Relaxed point defects in MgSnSb2 (I-42d)

Each is one defect in a periodic cell, named by the atoms that it adds and removes. Nearby atoms may have rearranged, and its site needn't be the most stable one. Unless it was free, the lattice is the bulk crystal's, which may come from another functional.

One Sb vacancy (Mg12Sb23Sn12, charge -3), relaxed in r2SCAN:
47
Lattice="3.2817 -9.845 -6.4548 3.2817 9.845 -6.4548 9.845 -3.2817 6.4548" pbc="T T T"
Sn 9.147 0.294 -10.002
Mg 6.556 -3.233 -9.76
Sb 5.023 1.591 -8.157
Sb 4.971 -4.872 -8.139
Sb 8.205 -1.676 -8.096
Mg 3.305 -3.336 -6.466
Mg 9.846 -3.306 -6.464
Mg 3.348 3.259 -6.537
Sn 6.551 -0.104 -6.442
Sn 6.172 -6.757 -6.304
Mg 3.738 -9.419 -5.978
Sb 8.11 -4.975 -4.971
Sb 14.867 -4.806 -4.984
Sb 11.524 -1.643 -4.884
Sb 8.217 1.627 -4.89
Sb 4.939 4.907 -4.878
Sb 4.845 -1.65 -4.761
Mg 3.464 -6.694 -3.364
Sn 6.601 -3.318 -3.258
Sn 13.138 -3.338 -3.282
Mg 9.865 -0.009 -3.253
Mg 9.687 -6.575 -3.229
Sn 6.552 3.248 -3.223
Mg 3.265 0.039 -3.108
Sb 8.07 -8.459 -1.853
Sb 8.245 4.926 -1.655
Sb 4.994 -5.008 -1.628
Sb 11.464 -4.965 -1.632
Sb 8.17 -1.607 -1.584
Sb 11.53 1.652 -1.647
Sb 11.736 -11.643 -1.532
Sb 4.867 1.72 -1.505
Sb 1.619 -1.47 -1.339
Sn 9.918 -9.864 -0.149
Mg 6.719 -6.695 -0.119
Sn 3.349 -3.274 0.004
Sn 9.863 -3.273 -0.007
Sn 9.869 3.276 0.002
Mg 6.432 -0.035 0.074
Sb 11.549 -8.27 1.638
Sb 8.217 -4.958 1.588
Sb 11.533 -1.613 1.599
Sb 8.15 1.65 1.62
Sb 4.692 -1.505 1.791
Mg 6.619 -3.206 3.226
Sn 9.846 0.03 3.232
Sn 9.986 -6.477 3.308

One Sb vacancy (Mg12Sb23Sn12, charge +1), relaxed in r2SCAN:
47
Lattice="3.2817 -9.845 -6.4548 3.2817 9.845 -6.4548 9.845 -3.2817 6.4548" pbc="T T T"
Mg 6.633 -3.396 -9.526
Mg 6.318 3.539 -9.533
Sb 8.247 -1.504 -8.176
Sb 4.926 1.629 -8.082
Sb 4.987 -5.073 -7.927
Mg 3.353 -3.261 -6.536
Mg 9.858 -3.284 -6.543
Sn 6.593 0.009 -6.458
Mg 3.297 3.264 -6.44
Mg 9.866 3.254 -6.444
Sn 6.591 6.526 -6.431
Sn 6.386 -6.912 -6.158
Sb 8.103 -4.94 -4.996
Sb 4.915 -1.618 -4.86
Sb 11.465 -1.636 -4.889
Sb 8.194 1.657 -4.811
Sb 4.924 4.9 -4.808
Sb 14.788 -5.026 -4.708
Sn 6.531 -9.646 -3.417
Mg 9.843 -6.455 -3.332
Sn 6.603 -3.266 -3.292
Sn 13.116 -3.27 -3.256
Mg 9.879 0.025 -3.25
Mg 3.351 0.063 -3.228
Sn 6.543 3.262 -3.159
Sb 8.219 -8.126 -1.702
Sb 8.262 -1.651 -1.66
Sb 11.501 -11.467 -1.618
Sb 4.988 -4.925 -1.635
Sb 11.497 -4.925 -1.648
Sb 1.732 -1.63 -1.619
Sb 11.533 1.633 -1.616
Sb 8.248 4.907 -1.607
Sb 4.911 1.619 -1.5
Mg 12.908 6.297 -0.158
Sn 9.81 -9.842 -0.06
Sn 9.867 -3.285 -0.012
Mg 6.622 -0.057 -0.045
Sn 9.869 3.237 0.019
Sb 11.451 -8.12 1.499
Sb 8.179 -4.883 1.609
Sb 4.909 -1.592 1.604
Sb 11.493 -1.641 1.624
Sb 8.187 1.626 1.622
Sn 9.846 -6.512 3.231
Mg 6.55 -3.247 3.239
Sn 9.884 0.027 3.239

One Sb vacancy (Mg12Sb23Sn12, charge -1), relaxed in r2SCAN:
47
Lattice="3.2817 -9.845 -6.4548 3.2817 9.845 -6.4548 9.845 -3.2817 6.4548" pbc="T T T"
Mg 6.644 -3.25 -9.639
Mg 6.477 3.385 -9.563
Sb 5 -4.892 -8.086
Sb 4.989 1.574 -8.053
Sb 8.323 -1.675 -8.03
Mg 3.33 -3.274 -6.532
Sn 13.073 -0.023 -6.494
Mg 3.349 3.263 -6.452
Mg 9.779 -3.451 -6.409
Sn 6.628 -0.107 -6.438
Sn 6.109 -6.901 -6.34
Sb 7.992 -5.112 -4.958
Sb 11.445 -1.696 -4.862
Sb 8.227 1.646 -4.863
Sb 14.843 -4.889 -4.829
Sb 4.897 -1.644 -4.813
Sb 4.956 4.923 -4.827
Sn 6.167 -9.581 -3.384
Mg 9.769 -6.53 -3.288
Sn 6.609 -3.315 -3.283
Sn 13.13 -3.282 -3.241
Mg 9.852 0.006 -3.243
Mg 3.372 0.083 -3.204
Sn 6.573 3.253 -3.196
Sb 8.191 -8.287 -1.741
Sb 11.553 -11.426 -1.63
Sb 5.011 -4.943 -1.598
Sb 11.463 -4.935 -1.643
Sb 1.774 -1.634 -1.593
Sb 8.194 -1.628 -1.614
Sb 11.557 1.623 -1.634
Sb 8.257 4.945 -1.636
Sb 4.89 1.715 -1.512
Mg 6.685 -6.636 -0.037
Sn 9.869 -3.254 -0.003
Mg 6.498 -0.024 0.002
Sn 9.911 3.298 -0.035
Sn 3.381 -3.289 0.064
Sb 11.515 -8.218 1.542
Sb 8.188 1.69 1.549
Sb 8.219 -4.904 1.626
Sb 11.503 -1.604 1.637
Sb 4.814 -1.501 1.734
Sn 9.917 -6.536 3.235
Mg 6.566 -3.197 3.212
Sn 9.872 0.133 3.2
Mg 9.851 -3.306 6.354

One Mg vacancy (Mg11Sb24Sn12, charge -2), relaxed in r2SCAN:
47
Lattice="3.2817 -9.845 -6.4548 3.2817 9.845 -6.4548 9.845 -3.2817 6.4548" pbc="T T T"
Mg 6.51 -3.138 -9.852
Sb 4.94 -4.844 -8.172
Sb 8.173 -1.649 -8.093
Sb 4.925 1.654 -8.115
Sn 6.471 -6.557 -6.491
Mg 3.286 -3.306 -6.462
Mg 9.834 -3.29 -6.481
Sn 13.148 -0.059 -6.479
Sn 6.516 -0.008 -6.456
Mg 3.292 3.274 -6.464
Sb 4.779 -8.447 -5.174
Sb 14.915 -4.67 -5.141
Sb 8.166 -4.941 -4.867
Sb 8.198 1.64 -4.855
Sb 11.466 -1.656 -4.826
Sb 4.847 -1.624 -4.774
Sb 4.933 4.94 -4.844
Mg 3.343 -6.703 -3.408
Sn 6.498 -9.792 -3.302
Sn 13.179 -3.347 -3.299
Mg 9.826 -6.57 -3.236
Sn 6.547 -3.297 -3.227
Mg 9.824 -0.012 -3.229
Sn 6.561 3.283 -3.221
Mg 3.13 -0.061 -3.066
Sb 4.895 -4.99 -1.668
Sb 8.202 -8.234 -1.625
Sb 11.49 -4.936 -1.627
Sb 8.186 -1.646 -1.581
Sb 4.894 1.645 -1.604
Sb 11.492 1.622 -1.64
Sb 8.242 4.909 -1.603
Sb 11.766 -11.589 -1.31
Sb 1.432 -1.542 -1.281
Mg 6.594 -6.549 -0.001
Sn 3.319 -3.261 -0.004
Sn 9.865 -3.293 0.021
Mg 6.537 0.013 0.043
Sn 9.929 3.3 0.025
Sb 11.483 -8.223 1.613
Sb 11.506 -1.637 1.65
Sb 8.23 1.662 1.618
Sb 8.221 -4.925 1.675
Sb 4.983 -1.673 1.718
Sn 9.94 -6.533 3.299
Sn 9.795 -0.03 3.277
Mg 6.733 -3.215 3.397

One Sn vacancy (Mg12Sb24Sn11, charge -4), relaxed in r2SCAN:
47
Lattice="3.2817 -9.845 -6.4548 3.2817 9.845 -6.4548 9.845 -3.2817 6.4548" pbc="T T T"
Mg 6.617 -0.029 -12.839
Sn 9.82 -0.197 -9.544
Mg 6.693 -3.088 -9.437
Mg 6.427 3.114 -9.435
Sb 4.924 -4.895 -8.023
Sb 7.987 -1.275 -7.692
Sb 5.07 1.391 -7.668
Mg 9.666 -3.211 -6.563
Mg 3.372 3.336 -6.574
Sn 6.542 -6.649 -6.444
Sn 13.119 -0.022 -6.423
Sn 6.59 6.529 -6.434
Mg 3.314 -3.195 -6.334
Mg 9.79 3.116 -6.336
Sb 5.242 -1.518 -5.186
Sb 7.818 1.456 -5.216
Sb 11.401 -1.66 -4.869
Sb 8.188 -4.967 -4.837
Sb 4.937 -8.252 -4.699
Sb 14.763 -4.864 -4.703
Sb 4.855 5.021 -4.744
Mg 3.448 -0.145 -3.487
Mg 9.666 0.164 -3.509
Sn 6.388 -3.299 -3.352
Sn 6.674 3.253 -3.371
Mg 9.863 -6.579 -3.246
Sn 13.17 -3.058 -3.093
Sb 8.184 -1.657 -1.792
Sb 4.912 1.638 -1.737
Sb 11.4 1.643 -1.677
Sb 11.525 -11.514 -1.59
Sb 8.232 -8.223 -1.627
Sb 4.947 -5.016 -1.56
Sb 11.506 -4.919 -1.649
Sb 1.732 -1.599 -1.648
Sb 8.157 4.972 -1.589
Sn 9.819 -3.254 -0.09
Mg 6.589 0.003 -0.136
Sn 9.877 3.368 0.016
Sb 11.539 -1.636 1.53
Sb 8.216 -4.945 1.582
Sb 5.004 -1.622 1.566
Sb 8.229 1.62 1.577
Sb 11.551 -8.261 1.674
Sn 9.876 -6.567 3.238
Mg 6.575 -3.299 3.222
Sn 9.906 -0.025 3.217

One Sn vacancy (Mg12Sb24Sn11, charge -3, atomic moments summing to 0.4 μB), loosely relaxed in r2SCAN:
47
Lattice="3.2817 -9.845 -6.4548 3.2817 9.845 -6.4548 9.845 -3.2817 6.4548" pbc="T T T"
Mg 6.62 -3.128 -9.474
Sn 9.749 -0.164 -9.54
Mg 6.499 3.143 -9.468
Sb 4.902 -4.907 -8.02
Sb 7.791 -1.241 -7.66
Sb 5.278 1.324 -7.651
Sn 6.547 -6.635 -6.461
Mg 9.67 -3.166 -6.507
Mg 3.389 3.281 -6.515
Sn 6.592 6.544 -6.442
Mg 3.305 -3.22 -6.316
Mg 9.809 3.141 -6.338
Sb 5.25 -1.542 -5.197
Sb 7.817 1.513 -5.209
Sb 8.188 -4.95 -4.856
Sb 14.774 -4.884 -4.766
Sb 11.459 -1.638 -4.848
Sb 4.864 5.018 -4.761
Sb 4.932 -8.226 -4.741
Mg 3.455 -0.146 -3.492
Mg 9.667 0.156 -3.499
Sn 6.413 -3.302 -3.341
Sn 6.647 3.272 -3.339
Mg 9.855 -6.578 -3.245
Sn 13.228 -3.13 -3.088
Sb 8.181 -1.655 -1.777
Sb 1.745 -1.599 -1.665
Sb 4.907 1.631 -1.73
Sb 11.428 1.621 -1.682
Sb 11.525 -11.509 -1.609
Sb 8.204 -8.223 -1.632
Sb 4.962 -4.99 -1.552
Sb 11.514 -4.941 -1.642
Sb 8.154 4.992 -1.591
Sn 9.823 -3.269 -0.101
Mg 6.567 -0.009 -0.118
Sn 9.855 -9.846 0.007
Mg 0.064 -0.016 0.034
Sn 9.856 3.333 0.014
Sb 11.523 -1.664 1.537
Sb 8.217 -4.935 1.582
Sb 4.954 -1.609 1.601
Sb 8.207 1.61 1.579
Sb 11.535 -8.267 1.699
Sn 9.874 -6.552 3.237
Mg 6.574 -3.285 3.21
Sn 9.898 -0.016 3.207

One interstitial Sb atom (Mg12Sb25Sn12, charge +1), loosely relaxed in r2SCAN:
49
Lattice="3.2817 -9.845 -6.4548 3.2817 9.845 -6.4548 9.845 -3.2817 6.4548" pbc="T T T"
Mg 6.776 -3.228 -9.635
Sb 4.666 -5.089 -8.072
Sb 4.91 1.661 -8.061
Sb 8.258 -1.543 -8.041
Sn 6.594 -6.586 -6.531
Mg 9.864 -3.222 -6.464
Sn 6.585 0.059 -6.444
Sn 13.113 -0.115 -6.33
Mg 3.526 9.6 -6.285
Sb 4.945 4.967 -5.018
Sb 14.619 -5.031 -4.902
Sb 8.249 -4.932 -4.926
Sb 4.964 -1.637 -4.87
Sb 8.278 1.668 -4.851
Sb 4.981 -8.198 -4.823
Sb 11.41 -1.65 -4.698
Sn 6.531 3.318 -3.38
Sn 6.668 -9.833 -3.259
Mg 9.862 -6.537 -3.251
Sn 6.623 -3.297 -3.276
Mg 3.352 0.049 -3.301
Mg 3.326 -6.575 -3.208
Sn 13.11 -3.308 -3.173
Mg 9.824 0.043 -3.114
Sb 8.013 5.228 -1.987
Sb 5.049 -4.98 -1.656
Sb 1.778 -1.647 -1.692
Sb 4.991 1.671 -1.684
Sb 8.359 -8.28 -1.621
Sb 11.448 -4.919 -1.588
Sb 8.179 -1.639 -1.586
Sb 11.413 1.804 -1.554
Sb 11.29 -12.01 -1.139
Sn 9.462 3.541 -0.308
Sn 3.452 -3.27 -0.092
Mg 6.689 -6.618 -0.049
Mg 13.089 -6.495 0.017
Sn 9.842 -3.253 0.016
Mg 13.058 -0.041 -0.026
Mg 6.674 0.152 -0.031
Sb 5.022 -1.515 1.494
Sb 11.549 -8.256 1.612
Sb 8.252 -4.956 1.612
Sb 8.343 1.71 1.668
Sb 11.335 -1.579 1.767
Sb 11.339 1.747 1.848
Mg 6.643 -3.187 3.064
Sn 9.92 -6.581 3.216
Sn 9.323 -0.398 3.549

One interstitial Sb atom (Mg12Sb25Sn12, charge +3), loosely relaxed in r2SCAN:
49
Lattice="3.2817 -9.845 -6.4548 3.2817 9.845 -6.4548 9.845 -3.2817 6.4548" pbc="T T T"
Mg 6.813 -3.163 -9.539
Sb 5.114 1.511 -8.202
Sb 4.877 -4.933 -8.117
Sb 8.39 -1.552 -7.997
Mg 3.416 3 -6.69
Sn 6.569 -6.548 -6.469
Sn 6.672 -0.004 -6.413
Sn 13.059 0.017 -6.414
Mg 9.864 -3.245 -6.321
Sb 4.955 4.835 -5.019
Sb 4.909 -8.169 -4.862
Sb 14.762 -5.008 -4.933
Sb 4.962 -1.621 -4.874
Sb 8.172 -4.905 -4.833
Sb 8.278 1.7 -4.815
Sb 11.54 -1.662 -4.731
Sn 6.613 -9.75 -3.265
Mg 3.327 -6.497 -3.276
Mg 3.398 0.071 -3.304
Mg 9.833 -6.526 -3.245
Sn 13.169 -3.375 -3.193
Sn 6.542 -3.27 -3.221
Mg 9.861 -0.021 -3.166
Sn 6.539 3.225 -3.206
Sb 1.658 -1.515 -1.747
Sb 8.056 5.1 -1.74
Sb 8.23 -8.151 -1.61
Sb 4.898 -4.901 -1.597
Sb 11.464 -4.932 -1.605
Sb 8.17 -1.614 -1.621
Sb 4.927 1.638 -1.574
Sb 11.512 1.734 -1.588
Sb 11.323 -11.611 -1.492
Sn 9.643 3.415 -0.172
Sn 9.825 -3.247 -0.054
Sn 3.264 -3.136 -0.132
Mg 6.58 -6.508 -0.022
Mg 13.122 -6.49 0.002
Mg 0.067 -0.007 -0.014
Mg 6.572 -0.006 0.01
Sb 11.517 -8.214 1.565
Sb 8.231 -4.903 1.595
Sb 4.883 -1.612 1.587
Sb 11.445 -1.587 1.64
Sb 8.206 1.665 1.609
Sb 11.808 1.664 1.561
Mg 6.549 -3.263 3.107
Sn 9.925 -6.524 3.156
Sn 9.658 -0.117 3.357

One interstitial Sb atom (Mg12Sb25Sn12, charge -1), loosely relaxed in r2SCAN:
49
Lattice="3.2817 -9.845 -6.4548 3.2817 9.845 -6.4548 9.845 -3.2817 6.4548" pbc="T T T"
Mg 6.473 -3.236 -9.913
Mg 6.507 3.238 -9.754
Sn 9.827 -0.108 -9.713
Sb 5.05 -4.979 -8.202
Sb 8.134 -1.72 -8.113
Sb 4.832 1.974 -7.799
Mg 3.484 -3.173 -6.75
Mg 9.777 -3.302 -6.484
Sn 6.578 0.05 -6.532
Sn 13.134 -0.045 -6.476
Sn 6.524 -6.644 -6.437
Mg 9.826 3.245 -6.426
Mg 3.169 3.462 -6.033
Sb 4.835 -8.37 -4.888
Sb 4.96 -1.633 -4.911
Sb 11.358 -1.574 -4.885
Sb 8.197 -4.973 -4.842
Sb 8.233 1.619 -4.799
Sb 5.109 4.977 -4.7
Sb 14.507 -4.576 -4.413
Sn 6.563 -3.288 -3.265
Mg 3.371 0.025 -3.303
Mg 9.804 0.028 -3.188
Mg 9.883 6.46 -3.171
Sn 6.685 3.264 -3.133
Mg 9.721 -6.52 -3.048
Sn 12.934 -2.865 -2.948
Sb 12.207 1.117 -2.244
Sb 4.958 -5.004 -1.686
Sb 1.797 -1.645 -1.697
Sb 8.117 -8.288 -1.577
Sb 11.428 -4.802 -1.563
Sb 8.171 -1.628 -1.589
Sb 4.949 1.621 -1.601
Sb 11.492 -11.632 -1.515
Sb 8.222 4.926 -1.485
Sb 12.108 2.878 -0.066
Sn 3.382 -3.33 -0.049
Mg 6.547 0.01 0.044
Mg 13.028 6.186 0.013
Sn 9.73 -3.292 0.073
Sn 9.534 3.526 0.557
Sb 11.802 -8.246 1.222
Sb 5.004 -1.715 1.631
Sb 8.222 -5.036 1.673
Sb 11.38 -1.67 1.685
Sb 8.006 1.587 1.884
Sn 10.236 -6.624 2.911
Sn 9.778 -0.065 3.345

One interstitial Sb atom (Mg12Sb25Sn12, charge -3), relaxed in r2SCAN:
49
Lattice="3.2817 -9.845 -6.4548 3.2817 9.845 -6.4548 9.845 -3.2817 6.4548" pbc="T T T"
Mg 6.507 -3.385 -9.622
Sn 9.843 -0.075 -9.625
Sb 5.037 1.692 -8.188
Sb 8.175 -1.743 -7.994
Sb 5.127 -5.081 -7.914
Mg 9.935 -3.406 -6.471
Sn 6.519 0.007 -6.456
Mg 3.333 3.219 -6.524
Mg 3.358 -9.838 -6.371
Sn 6.865 -6.672 -6.436
Mg 3.504 -3.355 -6.427
Sn 13.061 -0.191 -6.323
Sb 8.222 1.662 -4.873
Sb 4.899 4.953 -4.886
Sb 5.061 -8.189 -4.827
Sb 14.848 -4.922 -4.807
Sb 4.826 -1.52 -4.752
Sb 8.595 -5.183 -4.723
Sb 11.351 -1.694 -4.677
Sn 6.616 -3.398 -3.513
Mg 3.355 -6.504 -3.348
Sn 6.567 3.323 -3.271
Sn 13.174 -3.3 -3.225
Sn 13.051 3.181 -3.234
Mg 3.145 0.028 -3.148
Mg 9.708 0.007 -3.105
Mg 10.163 -6.959 -2.907
Sn 12.371 -8.977 -2.489
Sb 8.28 5.265 -2.021
Sb 4.964 -4.898 -1.694
Sb 8.165 -1.855 -1.68
Sb 5.038 1.479 -1.716
Sb 11.692 -5.068 -1.633
Sb 1.58 -1.705 -1.603
Sb 11.524 -11.527 -1.488
Sb 8.177 -8.321 -1.474
Sb 11.345 1.635 -1.46
Sn 10.031 -3.387 -0.157
Sn 9.799 3.678 -0.203
Mg 6.566 -6.51 -0.013
Sn 3.335 -3.283 -0.037
Mg 6.892 0.001 -0.031
Sb 7.522 2.578 0.906
Sb 9.568 0.222 1.275
Sb 11.463 -8.202 1.534
Sb 8.315 -4.898 1.523
Sb 11.631 -1.785 1.465
Sb 4.952 -1.472 1.463
Mg 6.788 -3.007 2.942

One interstitial Sb atom (Mg12Sb25Sn12, charge +2, atomic moments summing to 0.5 μB), relaxed in r2SCAN:
49
Lattice="3.2817 -9.845 -6.4548 3.2817 9.845 -6.4548 9.845 -3.2817 6.4548" pbc="T T T"
Mg 6.762 -3.181 -9.618
Sb 4.756 -5.04 -8.076
Sb 4.951 1.625 -8.106
Sb 8.267 -1.532 -8.026
Sn 6.613 -6.581 -6.497
Mg 9.819 -3.209 -6.408
Sn 13.077 -0.073 -6.351
Sn 6.591 0.056 -6.432
Mg 3.485 9.67 -6.366
Sb 4.906 4.934 -4.972
Sb 14.646 -5.009 -4.921
Sb 8.223 -4.921 -4.868
Sb 4.965 -1.634 -4.864
Sb 4.962 -8.197 -4.845
Sb 8.267 1.688 -4.848
Sb 11.426 -1.649 -4.707
Sn 6.642 -9.821 -3.264
Mg 3.391 0.041 -3.26
Sn 6.52 3.291 -3.33
Mg 3.325 -6.572 -3.236
Mg 9.868 -6.527 -3.23
Sn 6.582 -3.293 -3.237
Sn 13.108 -3.319 -3.178
Mg 9.797 0.027 -3.14
Sb 7.986 5.197 -1.892
Sb 1.746 -1.642 -1.706
Sb 8.321 -8.253 -1.634
Sb 4.992 -4.98 -1.634
Sb 11.461 -4.923 -1.576
Sb 8.179 -1.645 -1.586
Sb 5.004 1.65 -1.62
Sb 11.428 1.763 -1.576
Sb 11.288 -11.881 -1.258
Sn 9.533 3.521 -0.298
Mg 6.664 -6.598 -0.053
Sn 3.373 -3.274 -0.088
Mg 13.122 -0.089 -0.087
Mg 13.101 -6.503 0.029
Sn 9.841 -3.256 0.007
Mg 6.664 0.077 0.017
Sb 4.962 -1.575 1.525
Sb 11.533 -8.26 1.599
Sb 8.245 -4.952 1.604
Sb 11.402 -1.596 1.732
Sb 8.343 1.695 1.676
Sb 11.394 1.728 1.753
Mg 6.599 -3.238 3.072
Sn 9.917 -6.577 3.196
Sn 9.5 -0.347 3.517

One interstitial Sb atom (Mg12Sb25Sn12, charge -2, atomic moments summing to 0.4 μB), relaxed in r2SCAN:
49
Lattice="3.2817 -9.845 -6.4548 3.2817 9.845 -6.4548 9.845 -3.2817 6.4548" pbc="T T T"
Mg 6.544 -3.326 -9.644
Sn 9.858 -0.065 -9.635
Sb 5.026 1.673 -8.15
Sb 5.165 -5.102 -8.007
Sb 8.213 -1.729 -7.998
Mg 3.536 -3.404 -6.484
Sn 6.547 -0.011 -6.456
Mg 3.322 3.2 -6.493
Mg 3.345 -9.811 -6.417
Sn 6.811 -6.664 -6.402
Mg 9.922 -3.415 -6.445
Sn 13.044 -0.197 -6.35
Sb 8.214 1.657 -4.865
Sb 4.896 4.941 -4.876
Sb 5.022 -8.203 -4.816
Sb 14.836 -4.904 -4.842
Sb 4.858 -1.581 -4.785
Sb 8.501 -5.127 -4.69
Sb 11.362 -1.706 -4.686
Sn 6.615 -3.347 -3.395
Mg 3.336 -6.516 -3.318
Sn 13.134 3.198 -3.277
Sn 6.561 3.311 -3.27
Sn 13.179 -3.297 -3.225
Mg 3.181 -0.041 -3.174
Mg 9.746 0.02 -3.135
Mg 10.091 -6.875 -2.931
Sn 12.333 -8.92 -2.45
Sb 8.271 5.195 -1.95
Sb 4.957 -4.906 -1.668
Sb 4.971 1.526 -1.731
Sb 11.698 -5.062 -1.626
Sb 8.227 -1.795 -1.617
Sb 1.596 -1.698 -1.593
Sb 11.438 1.641 -1.555
Sb 11.511 -11.504 -1.549
Sb 8.176 -8.307 -1.481
Sn 9.837 3.581 -0.204
Sn 10.034 -3.402 -0.13
Mg 6.746 0.036 -0.104
Mg 6.563 -6.528 -0.006
Sn 3.327 -3.293 -0.017
Sb 7.479 2.541 0.894
Sb 9.714 0.38 1.3
Sb 11.485 -8.235 1.49
Sb 8.315 -4.922 1.529
Sb 11.592 -1.79 1.528
Sb 4.962 -1.513 1.493
Mg 6.75 -3.084 2.981

One interstitial Sn atom (Mg12Sb24Sn13, charge +2), relaxed in r2SCAN:
49
Lattice="3.2817 -9.845 -6.4548 3.2817 9.845 -6.4548 9.845 -3.2817 6.4548" pbc="T T T"
Mg 6.711 -3.171 -9.534
Sb 5.048 1.554 -8.167
Sb 4.87 -4.967 -8.055
Sb 8.317 -1.573 -7.988
Mg 3.418 3.118 -6.625
Sn 6.594 -6.577 -6.453
Mg 9.838 -3.256 -6.356
Mg 3.273 -3.239 -6.439
Sn 6.614 0.004 -6.415
Sn 13.058 -0.002 -6.403
Mg 3.335 9.797 -6.427
Sb 4.928 -8.199 -4.855
Sb 14.743 -4.976 -4.864
Sb 4.904 4.912 -4.893
Sb 8.193 -4.922 -4.818
Sb 4.939 -1.633 -4.844
Sb 8.244 1.683 -4.833
Sb 11.473 -1.645 -4.745
Mg 3.32 -6.537 -3.276
Sn 6.528 3.251 -3.251
Sn 6.598 -9.805 -3.245
Mg 9.859 -6.547 -3.233
Sn 6.545 -3.289 -3.212
Sn 13.123 -3.33 -3.2
Mg 3.35 0.017 -3.229
Mg 9.807 -0.006 -3.183
Sb 1.642 -1.602 -1.675
Sb 8.055 5.085 -1.743
Sb 8.237 -8.183 -1.623
Sb 4.907 -4.938 -1.604
Sb 11.472 -4.932 -1.592
Sb 8.175 -1.637 -1.601
Sb 4.953 1.631 -1.588
Sb 11.472 1.687 -1.613
Sb 11.316 -11.656 -1.463
Sn 9.685 3.442 -0.173
Sn 3.265 -3.237 -0.071
Mg 6.588 -6.546 -0.025
Sn 9.833 -3.264 -0.02
Mg 6.59 0.003 0.021
Sb 11.504 -8.223 1.585
Sb 8.222 -4.925 1.602
Sb 4.893 -1.621 1.574
Sn 11.595 1.617 1.608
Sb 8.248 1.656 1.625
Sb 11.47 -1.624 1.654
Mg 6.544 -3.274 3.107
Sn 9.888 -6.561 3.183
Sn 9.672 -0.18 3.404

One interstitial Sn atom (Mg12Sb24Sn13, charge +1, atomic moments summing to 0.5 μB), relaxed in r2SCAN:
49
Lattice="3.2817 -9.845 -6.4548 3.2817 9.845 -6.4548 9.845 -3.2817 6.4548" pbc="T T T"
Mg 6.667 -3.256 -9.553
Sb 4.802 -5.056 -8.053
Sb 4.988 1.607 -8.113
Sb 8.266 -1.592 -8.025
Sn 6.612 -6.586 -6.469
Mg 3.293 -3.259 -6.443
Mg 9.851 -3.241 -6.406
Sn 13.074 -0.05 -6.365
Sn 6.611 0.025 -6.433
Mg 3.418 9.699 -6.336
Sb 14.704 -5.012 -4.861
Sb 4.96 -1.639 -4.854
Sb 4.89 4.939 -4.94
Sb 4.955 -8.196 -4.83
Sb 8.239 -4.932 -4.843
Sb 8.265 1.673 -4.841
Sb 11.437 -1.645 -4.712
Mg 3.312 -6.547 -3.252
Mg 3.373 0.035 -3.252
Sn 6.527 3.294 -3.326
Sn 6.614 -9.832 -3.243
Mg 9.889 -6.565 -3.236
Sn 6.592 -3.288 -3.229
Sn 13.136 -3.32 -3.201
Mg 9.806 0.017 -3.143
Sb 8.021 5.199 -1.906
Sb 1.695 -1.609 -1.69
Sb 8.28 -8.229 -1.623
Sb 4.955 -4.941 -1.63
Sb 11.495 -4.939 -1.594
Sb 8.193 -1.646 -1.569
Sb 4.998 1.65 -1.619
Sb 11.423 1.759 -1.598
Sb 11.288 -11.845 -1.285
Sn 9.572 3.552 -0.258
Sn 3.32 -3.25 -0.073
Mg 13.161 -0.088 -0.126
Mg 6.617 -6.57 -0.045
Sn 9.868 -3.28 -0.004
Mg 6.673 0.104 0.02
Sb 4.938 -1.54 1.505
Sb 11.512 -8.224 1.598
Sb 8.226 -4.927 1.594
Sb 11.435 -1.616 1.694
Sn 11.394 1.646 1.66
Sb 8.358 1.693 1.654
Mg 6.584 -3.19 3.052
Sn 9.885 -6.559 3.195
Sn 9.533 -0.326 3.492

Mg in place of one Sb atom (Mg13Sb23Sn12, charge +1), relaxed in r2SCAN:
48
Lattice="3.2817 -9.845 -6.4548 3.2817 9.845 -6.4548 9.845 -3.2817 6.4548" pbc="T T T"
Mg 6.682 -3.292 -9.628
Sn 9.393 0.256 -9.642
Mg 6.338 3.476 -9.449
Sb 4.906 -4.827 -8.1
Sb 8.282 -1.726 -7.954
Sb 4.972 1.544 -8.018
Sn 6.28 -6.645 -6.448
Mg 9.84 -3.426 -6.37
Sn 6.613 -0.103 -6.396
Sn 13.038 -0.003 -6.433
Mg 3.342 3.235 -6.437
Sn 6.624 6.497 -6.378
Sb 8.047 -5.031 -4.879
Sb 8.324 1.596 -4.9
Sb 14.783 -4.992 -4.759
Sb 11.464 -1.699 -4.806
Sb 4.878 -1.622 -4.779
Sb 4.964 4.86 -4.799
Mg 9.783 -6.534 -3.254
Sn 6.738 3.264 -3.281
Sn 6.578 -3.271 -3.248
Sn 13.129 -3.304 -3.206
Mg 9.887 -0.002 -3.195
Mg 3.386 0.152 -3.218
Sb 8.198 -8.276 -1.718
Sb 11.482 -11.369 -1.632
Sb 5.005 -4.933 -1.59
Sb 11.439 -4.925 -1.618
Sb 1.79 -1.609 -1.573
Sb 8.182 -1.606 -1.603
Sb 11.564 1.642 -1.582
Sb 4.981 1.825 -1.585
Sb 8.28 4.966 -1.618
Mg 12.782 6.316 -0.255
Mg 6.692 -6.61 -0.044
Mg 13.12 -6.51 -0.013
Sn 9.849 -3.238 -0.003
Mg 6.515 -0.002 -0.011
Sn 9.864 3.264 -0.006
Mg 3.063 0.365 0.295
Sb 11.47 -8.167 1.58
Sb 8.165 -4.841 1.62
Sb 11.472 -1.598 1.645
Sb 8.141 1.678 1.575
Sb 4.75 -1.49 1.729
Sn 9.816 -6.5 3.217
Mg 6.559 -3.158 3.227
Sn 9.842 0.115 3.193
